Relaxed structures from a DFT study of C on As's site at the Ga core of the 90° Shockley partial in GaAs (F-43m)

They can include metastable forms and reference structures, such as a clean host or a free molecule. Learned potentials proposed many of the starting structures, and made any amorphous part.

The defect in the dipole's cell (As287CGa288, net moment 1 μB), relaxed in r2SCAN:
576
Lattice="19.6274 -19.6999 0.0151 21.968 19.6999 -0.0305 0 0 16.0337" pbc="T T T"
As 15.689 -13.531 0.008
Ga 18.014 -12.712 0.007
As 17.976 -10.251 0.007
As 10.983 -10.25 0.021
Ga 20.298 -9.44 0.004
As 20.328 -6.98 0.007
As 27.202 -6.995 0
Ga 22.646 -6.16 0.004
Ga 29.505 -6.205 0.018
Ga 8.594 -6.105 0.01
Ga 15.706 -6.14 0.001
As 22.764 -3.698 0.003
As 29.562 -3.746 0.012
As 8.502 -3.642 0.001
Ga 3.825 -2.855 0.005
Ga 18.189 -2.869 0.002
Ga 25.082 -2.865 -0.005
As 3.496 -0.403 0.037
As 18.518 -0.424 -0.001
As 35.454 2.829 0.002
As 21.132 2.868 -0.002
Ga 23.464 3.707 -0.006
Ga 37.769 3.711 -0.015
Ga 16.617 3.751 -0.002
As 30.603 6.107 0.03
As 16.703 6.185 0.007
As 23.578 6.163 -0.002
Ga 18.998 6.99 -0.001
Ga 25.909 6.978 0.001
Ga 32.942 6.96 -0.001
As 12.132 9.413 -0.011
As 19.022 9.438 0.002
As 25.947 9.441 -0.003
Ga 14.427 10.205 0.028
Ga 21.319 10.267 -0.007
Ga 28.273 10.265 0.007
As 21.285 12.723 -0.012
As 28.248 12.732 -0.009
Ga 16.688 13.464 -0.01
Ga 23.589 13.55 -0.016
Ga 18.852 16.799 -0.023
Ga 7.899 0.455 0.062
Ga 30.587 3.621 0.085
As 14.404 12.644 0.068
Ga 31.872 -3.017 0.215
Ga 13.876 0.62 0.275
As 32.43 -0.626 0.723
Ga 11.64 0.62 1.322
As 34.725 -0.614 1.74
Ga 12.18 -6.05 1.943
As 12.243 -3.568 1.856
As 28.787 -0.475 1.949
Ga 24.318 0.425 1.934
As 10.961 2.936 1.91
Ga 6.503 3.75 1.924
Ga 8.707 7.014 1.946
As 17.011 -16.813 2.001
Ga 19.325 -15.988 1.997
As 19.188 -13.536 2.005
As 26.055 -13.513 1.982
Ga 14.481 -12.744 2.015
Ga 21.497 -12.724 2
As 14.472 -10.261 2.009
As 21.451 -10.268 2.003
As 28.307 -10.255 1.991
Ga 23.759 -9.46 1.995
Ga 30.615 -9.508 2.003
Ga 9.817 -9.382 2.026
Ga 16.809 -9.435 2.015
As 30.606 -7.08 2.009
As 16.843 -6.965 2.02
As 23.776 -7.001 2.002
As 9.827 -6.888 2.011
Ga 19.182 -6.156 2.013
Ga 26.075 -6.18 2.001
As 5.029 -3.665 2.021
As 19.304 -3.694 2.019
As 26.165 -3.72 1.999
Ga 35.107 -3.034 2.007
Ga 21.643 -2.865 2.005
Ga 28.468 -2.934 2.013
Ga 14.686 -2.807 1.981
As 21.962 -0.414 1.987
Ga 17.493 0.412 2.034
Ga 39.29 0.433 1.958
As 4.25 2.873 1.99
As 17.7 2.87 2.003
As 24.628 2.873 1.989
Ga 34.165 3.576 2.009
Ga 20.005 3.698 2.003
Ga 27.003 3.671 1.998
Ga 13.203 3.824 1.974
As 27.086 6.141 2
As 34.107 6.077 1.994
As 13.267 6.241 2.005
As 20.123 6.153 2.004
Ga 29.435 6.947 2.039
Ga 15.571 6.985 2.013
Ga 22.431 6.988 2.002
As 15.581 9.421 2.027
As 22.47 9.446 2
As 29.463 9.436 2.012
Ga 17.87 10.241 2.008
Ga 24.785 10.274 2
As 17.834 12.69 2.006
As 24.762 12.735 1.993
Ga 20.119 13.527 1.994
Ga 27.08 13.574 1.998
As 20.012 15.981 1.98
Ga 22.294 16.822 1.973
As 21.982 19.279 1.963
Ga 32.891 -6.302 2.115
Ga 7.348 -2.783 2.054
As 15.204 -0.396 2.063
Ga 4.652 0.429 2.054
As 31.712 2.773 2.138
As 32.856 -3.87 2.239
As 7.029 -0.331 2.188
Ga 31.032 0.398 2.452
As 11.754 -0.363 3.638
Ga 11.187 -2.75 3.914
As 38.089 -0.425 3.905
Ga 27.639 0.405 3.904
Ga 35.703 0.418 3.875
Ga 9.848 3.807 3.936
As 9.846 6.237 3.945
As 20.457 -16.824 4.014
Ga 22.749 -15.995 4.019
As 15.69 -13.542 4.013
As 22.629 -13.547 4.012
Ga 18.018 -12.723 4.012
Ga 24.923 -12.735 4.009
As 10.982 -10.255 4.025
As 17.982 -10.263 4.013
As 24.874 -10.288 4.009
Ga 27.164 -9.481 4.002
Ga 13.308 -9.386 4.004
Ga 20.304 -9.449 4.011
As 20.332 -6.99 4.012
As 27.159 -7.047 4.008
As 13.325 -6.897 3.984
Ga 29.467 -6.336 4.013
Ga 22.65 -6.174 4.009
Ga 15.683 -6.108 4.022
Ga 8.672 -5.995 4.024
As 29.46 -3.919 4.002
As 36.241 -3.765 4.029
As 22.761 -3.712 4.005
As 15.776 -3.641 4.034
As 8.697 -3.488 4.026
Ga 3.787 -2.874 4.014
Ga 25.072 -2.879 4
Ga 18.159 -2.849 4.021
As 3.445 -0.421 4.003
As 25.338 -0.424 3.975
Ga 1.132 0.422 3.986
Ga 20.862 0.419 4.026
As 28.145 2.829 4.025
As 14.275 2.871 3.962
As 21.139 2.871 4.007
As 35.436 2.861 3.993
As 7.567 3.006 3.991
Ga 16.57 3.683 4.006
Ga 23.474 3.703 3.997
Ga 37.783 3.7 3.975
As 16.676 6.138 4.015
As 23.59 6.165 4.001
Ga 32.943 6.95 4.007
Ga 12.135 7.018 4.007
Ga 18.975 6.96 4.007
Ga 25.922 6.989 4.001
As 12.129 9.445 4.012
As 19.01 9.413 4.007
As 25.968 9.459 3.999
Ga 14.438 10.195 4.039
Ga 21.306 10.251 4.004
Ga 28.299 10.304 4.008
As 21.272 12.707 3.998
As 28.306 12.789 3.997
Ga 16.69 13.483 4.018
Ga 23.573 13.535 3.994
As 23.458 15.989 3.983
Ga 18.857 16.821 3.977
As 18.512 -0.405 4.082
Ga 14.049 0.399 4.052
Ga 30.57 3.613 4.131
As 30.597 6.101 4.071
As 14.424 12.624 4.079
Ga 31.668 -3.043 4.243
Ga 8.069 0.621 4.272
As 31.151 -0.638 4.771
Ga 10.301 0.604 5.321
As 28.847 -0.623 5.763
As 34.782 -0.478 5.922
Ga 39.258 0.421 5.924
As 10.929 2.924 5.914
As 16.986 -16.822 6.019
Ga 19.308 -15.998 6.031
As 19.177 -13.544 6.024
As 26.053 -13.514 6.032
Ga 14.518 -12.701 6.017
Ga 21.488 -12.732 6.026
As 21.442 -10.276 6.022
As 28.31 -10.262 6.006
As 14.489 -10.232 6.005
Ga 23.75 -9.472 6.025
Ga 30.609 -9.485 6.033
Ga 9.817 -9.386 6.029
Ga 16.824 -9.425 6.014
As 30.604 -7.055 6.04
As 16.856 -6.964 6.011
As 23.762 -7.015 6.02
As 9.825 -6.893 6.029
Ga 19.191 -6.155 6.015
Ga 26.061 -6.208 6.014
Ga 12.174 -6.05 6.008
As 26.126 -3.76 6.013
As 5.002 -3.695 6.011
As 19.313 -3.698 6.013
As 12.226 -3.563 6.007
Ga 28.424 -3.029 5.987
Ga 21.651 -2.87 6.01
Ga 35.081 -2.943 6.016
Ga 7.306 -2.8 6.011
As 21.973 -0.42 6.024
Ga 4.471 0.418 6.04
Ga 24.294 0.437 6.001
As 4.247 2.877 6.016
As 17.674 2.866 6.023
As 24.611 2.882 6.01
Ga 13.217 3.714 5.976
Ga 19.995 3.685 6.011
Ga 26.97 3.699 6.002
Ga 34.244 3.692 6.033
As 20.116 6.145 6.012
As 13.252 6.163 5.995
As 27.075 6.161 6.013
As 34.161 6.156 6.008
Ga 8.714 6.998 5.972
Ga 15.548 6.958 6.02
Ga 22.428 6.975 6.005
Ga 29.42 6.975 6.047
As 15.572 9.4 6.04
As 22.466 9.434 6.006
As 29.456 9.453 6.021
Ga 17.866 10.22 6.012
Ga 24.781 10.258 6.003
As 17.84 12.667 6.01
As 24.751 12.718 5.997
Ga 20.117 13.53 6.001
Ga 27.066 13.551 5.994
As 20.009 15.988 5.987
Ga 22.292 16.828 5.987
As 21.98 19.288 5.958
Ga 32.899 -6.292 6.093
Ga 14.635 -2.779 6.06
As 6.748 -0.394 6.073
Ga 17.308 0.42 6.079
As 31.914 2.827 6.149
Ga 6.512 3.748 6.065
As 32.869 -3.857 6.172
As 14.914 -0.328 6.208
Ga 32.554 0.443 6.456
As 10.176 -0.39 7.623
Ga 10.813 -2.767 7.912
As 25.5 -0.421 7.94
Ga 27.894 0.419 7.898
Ga 35.934 0.391 7.88
Ga 9.856 3.76 7.935
As 20.484 -16.82 8.041
As 15.689 -13.531 8.025
As 22.642 -13.546 8.033
Ga 18.014 -12.712 8.028
As 17.976 -10.251 8.024
As 24.894 -10.279 8.034
As 10.983 -10.25 8.034
Ga 13.317 -9.412 8.015
Ga 20.298 -9.44 8.024
Ga 27.184 -9.445 8.011
As 20.328 -6.979 8.024
As 27.202 -6.995 8.019
As 13.353 -6.936 7.993
Ga 22.646 -6.16 8.02
Ga 29.505 -6.206 8.038
Ga 8.591 -6.102 8.035
Ga 15.704 -6.138 8.019
As 36.229 -3.795 8.004
As 15.824 -3.681 8.018
As 22.764 -3.698 8.019
As 29.562 -3.746 8.03
As 8.498 -3.64 8.039
Ga 3.813 -2.859 8.027
Ga 18.184 -2.869 8.022
Ga 25.082 -2.865 8.011
As 18.505 -0.423 8.033
As 38.23 -0.436 7.961
Ga 1.11 0.419 8.033
Ga 7.894 0.43 8.047
Ga 20.834 0.418 8.009
As 35.453 2.828 8.017
As 21.129 2.867 8.017
As 28.183 2.858 7.982
As 14.318 3.007 8.031
Ga 16.608 3.749 8.028
Ga 23.462 3.706 8.012
Ga 37.768 3.711 8.001
As 30.603 6.108 8.045
As 9.833 6.199 7.973
As 16.7 6.183 8.027
As 23.577 6.162 8.015
Ga 12.125 6.975 7.995
Ga 18.995 6.988 8.017
Ga 25.908 6.977 8.018
Ga 32.942 6.96 8.013
As 12.131 9.407 8.006
As 19.019 9.435 8.021
As 25.946 9.439 8.014
Ga 14.425 10.201 8.044
Ga 21.316 10.264 8.011
Ga 28.272 10.264 8.025
As 21.281 12.719 8.006
As 28.247 12.73 8.007
Ga 16.687 13.462 8.007
Ga 23.583 13.545 8.002
As 23.477 16 7.992
Ga 18.851 16.799 7.994
Ga 22.795 -15.998 8.064
Ga 24.941 -12.74 8.059
As 3.447 -0.412 8.079
As 7.614 2.892 8.094
Ga 30.588 3.621 8.1
As 14.403 12.642 8.086
Ga 31.872 -3.017 8.232
Ga 13.856 0.624 8.295
As 32.431 -0.626 8.739
Ga 11.589 0.661 9.289
As 34.725 -0.616 9.756
As 12.23 -3.554 9.879
As 16.994 -16.816 10.024
Ga 19.303 -15.987 10.028
As 26.079 -13.607 10.047
As 19.182 -13.535 10.028
Ga 14.478 -12.744 10.03
Ga 21.492 -12.722 10.034
As 14.47 -10.261 10.025
As 21.447 -10.266 10.024
As 28.306 -10.262 10.009
Ga 30.612 -9.516 10.022
Ga 9.819 -9.388 10.042
Ga 16.807 -9.434 10.031
Ga 23.751 -9.445 10.024
As 30.606 -7.086 10.027
As 16.843 -6.966 10.036
As 23.773 -6.99 10.022
As 9.83 -6.896 10.027
Ga 19.181 -6.156 10.03
Ga 26.075 -6.177 10.019
Ga 12.178 -6.042 9.965
As 5.036 -3.651 10.04
As 19.304 -3.695 10.035
As 26.166 -3.719 10.015
Ga 35.106 -3.036 10.024
Ga 21.642 -2.864 10.02
Ga 28.469 -2.934 10.03
Ga 14.672 -2.811 10.003
As 28.789 -0.475 9.965
As 21.963 -0.413 10.004
Ga 24.319 0.426 9.951
Ga 39.278 0.43 9.985
As 10.892 2.942 9.962
As 17.694 2.867 10.027
As 24.63 2.873 10.005
Ga 34.161 3.576 10.023
Ga 20.004 3.695 10.024
Ga 27.005 3.671 10.014
Ga 13.146 3.819 10.011
As 27.086 6.141 10.016
As 34.105 6.077 10.009
As 13.255 6.234 10.021
As 20.121 6.151 10.021
Ga 8.69 7.007 9.978
Ga 15.56 6.978 10.031
Ga 22.43 6.987 10.02
As 15.574 9.414 10.045
As 22.471 9.447 10.017
As 29.463 9.434 10.029
Ga 17.864 10.236 10.026
Ga 24.787 10.277 10.016
As 17.83 12.685 10.024
As 24.766 12.74 10.009
Ga 20.115 13.522 10.012
Ga 27.086 13.583 10.013
As 20.007 15.976 9.998
Ga 22.287 16.817 9.994
As 21.965 19.273 9.997
Ga 32.889 -6.306 10.132
Ga 7.354 -2.752 10.094
As 15.149 -0.395 10.103
Ga 4.63 0.443 10.064
Ga 17.457 0.412 10.066
As 4.344 2.891 10.059
Ga 29.436 6.946 10.056
As 7.028 -0.283 10.206
As 31.71 2.773 10.153
As 32.855 -3.873 10.256
Ga 6.694 3.614 10.321
Ga 31.034 0.398 10.468
As 11.611 -0.335 11.648
Ga 11.158 -2.75 11.937
As 38.079 -0.431 11.927
Ga 27.642 0.405 11.919
Ga 35.696 0.416 11.894
Ga 9.53 3.713 11.948
As 20.451 -16.826 12.03
Ga 22.748 -16.011 12.032
As 22.642 -13.554 12.028
As 15.683 -13.542 12.03
Ga 18.009 -12.721 12.029
Ga 24.943 -12.732 12.018
As 10.983 -10.26 12.041
As 17.977 -10.261 12.029
As 24.871 -10.285 12.024
Ga 27.162 -9.48 12.015
Ga 13.308 -9.387 12.021
Ga 20.299 -9.445 12.028
As 20.331 -6.987 12.028
As 27.159 -7.045 12.023
As 13.325 -6.897 12
Ga 29.467 -6.336 12.029
Ga 22.645 -6.163 12.025
Ga 15.684 -6.111 12.039
Ga 8.672 -6.017 12.038
As 29.46 -3.92 12.018
As 36.236 -3.773 12.047
As 22.761 -3.705 12.021
As 15.776 -3.644 12.048
As 8.701 -3.511 12.034
Ga 3.788 -2.871 12.03
Ga 18.159 -2.853 12.037
Ga 25.073 -2.878 12.016
As 3.454 -0.424 12.023
As 25.343 -0.423 11.991
Ga 1.135 0.422 12.007
Ga 20.859 0.418 12.04
As 28.147 2.829 12.041
As 14.254 2.876 11.981
As 21.144 2.87 12.022
As 35.424 2.859 12.011
C 7.631 3.025 12.016
Ga 16.56 3.681 12.025
Ga 23.478 3.703 12.013
Ga 37.766 3.7 11.992
As 16.67 6.136 12.032
As 9.806 6.167 11.957
As 23.591 6.165 12.017
Ga 32.943 6.946 12.023
Ga 12.096 6.972 12.02
Ga 18.972 6.958 12.024
Ga 25.923 6.989 12.018
As 12.11 9.411 12.028
As 19.008 9.411 12.024
As 25.968 9.46 12.016
Ga 21.306 10.25 12.021
Ga 28.299 10.302 12.024
As 21.273 12.706 12.015
As 28.305 12.787 12.012
Ga 16.682 13.474 12.035
Ga 23.575 13.535 12.01
As 23.461 15.988 12
Ga 18.851 16.815 11.995
As 18.506 -0.408 12.095
Ga 13.963 0.416 12.081
Ga 30.57 3.613 12.148
As 30.597 6.1 12.088
Ga 14.419 10.175 12.055
As 14.415 12.61 12.095
Ga 7.877 1.036 12.186
Ga 31.669 -3.044 12.26
As 31.152 -0.638 12.787
Ga 10.368 0.676 13.477
Ga 6.698 3.644 13.702
As 28.848 -0.622 13.779
As 34.778 -0.48 13.942
Ga 39.256 0.42 13.941
As 10.867 3.017 13.898
As 16.973 -16.824 14.031
Ga 19.289 -15.998 14.032
As 26.078 -13.589 13.997
As 19.173 -13.543 14.035
Ga 14.515 -12.702 14.034
Ga 21.486 -12.731 14.025
As 21.439 -10.274 14.034
As 28.31 -10.261 14.018
As 14.489 -10.234 14.022
Ga 23.743 -9.456 14.027
Ga 30.608 -9.489 14.046
Ga 9.819 -9.393 14.046
Ga 16.823 -9.426 14.031
As 16.857 -6.966 14.028
As 23.759 -7.003 14.032
As 9.828 -6.901 14.043
Ga 19.192 -6.156 14.031
Ga 26.061 -6.206 14.029
Ga 12.175 -6.054 14.023
As 26.126 -3.758 14.029
As 5.026 -3.667 14.023
As 19.316 -3.7 14.028
As 12.225 -3.563 14.016
Ga 28.425 -3.028 14.003
Ga 21.652 -2.869 14.028
Ga 35.079 -2.945 14.033
Ga 7.34 -2.771 13.992
As 21.979 -0.42 14.035
As 6.859 -0.322 14.028
Ga 4.521 0.448 14.025
Ga 24.298 0.437 14.015
As 4.345 2.9 13.975
As 17.68 2.863 14.031
As 24.614 2.883 14.026
Ga 13.197 3.734 13.981
Ga 20.002 3.686 14.024
Ga 26.972 3.699 14.018
As 20.118 6.146 14.027
As 13.246 6.174 14.013
As 27.075 6.161 14.03
As 34.159 6.155 14.026
Ga 8.701 7.001 13.964
Ga 15.547 6.96 14.036
Ga 22.431 6.979 14.021
As 22.471 9.439 14.022
As 29.457 9.452 14.037
Ga 17.865 10.22 14.028
Ga 24.788 10.267 14.02
As 17.839 12.666 14.026
As 24.763 12.73 14.013
Ga 20.117 13.529 14.017
Ga 27.081 13.569 14.011
As 20.009 15.987 14.003
Ga 22.292 16.827 14.002
As 21.982 19.285 13.974
As 30.604 -7.057 14.055
Ga 32.898 -6.293 14.109
Ga 14.636 -2.781 14.073
Ga 17.3 0.419 14.086
Ga 34.24 3.692 14.053
Ga 29.42 6.974 14.064
As 15.57 9.401 14.056
As 32.868 -3.858 14.189
As 14.895 -0.329 14.21
As 31.911 2.826 14.168
Ga 32.551 0.443 14.475
As 10.172 -0.399 15.705
Ga 10.823 -2.791 15.93
Ga 27.894 0.418 15.915
Ga 35.933 0.392 15.897
As 7.612 2.906 15.926
As 20.487 -16.82 16.019
Ga 22.797 -16 15.998
As 22.644 -13.547 16.027
Ga 24.941 -12.736 15.993
As 24.895 -10.277 16.017
Ga 13.318 -9.415 16.031
Ga 27.184 -9.444 16.02
As 13.356 -6.941 16.007
As 36.23 -3.794 16.02
As 15.829 -3.683 16.029
As 25.5 -0.421 15.957
As 38.23 -0.436 15.977
Ga 1.14 0.422 16.029
Ga 20.842 0.418 16.017
As 28.183 2.858 16
As 14.329 3.003 16.017
Ga 9.854 3.781 15.972
As 9.833 6.215 15.978
Ga 12.128 6.983 16.017
As 23.486 16.006 16.005
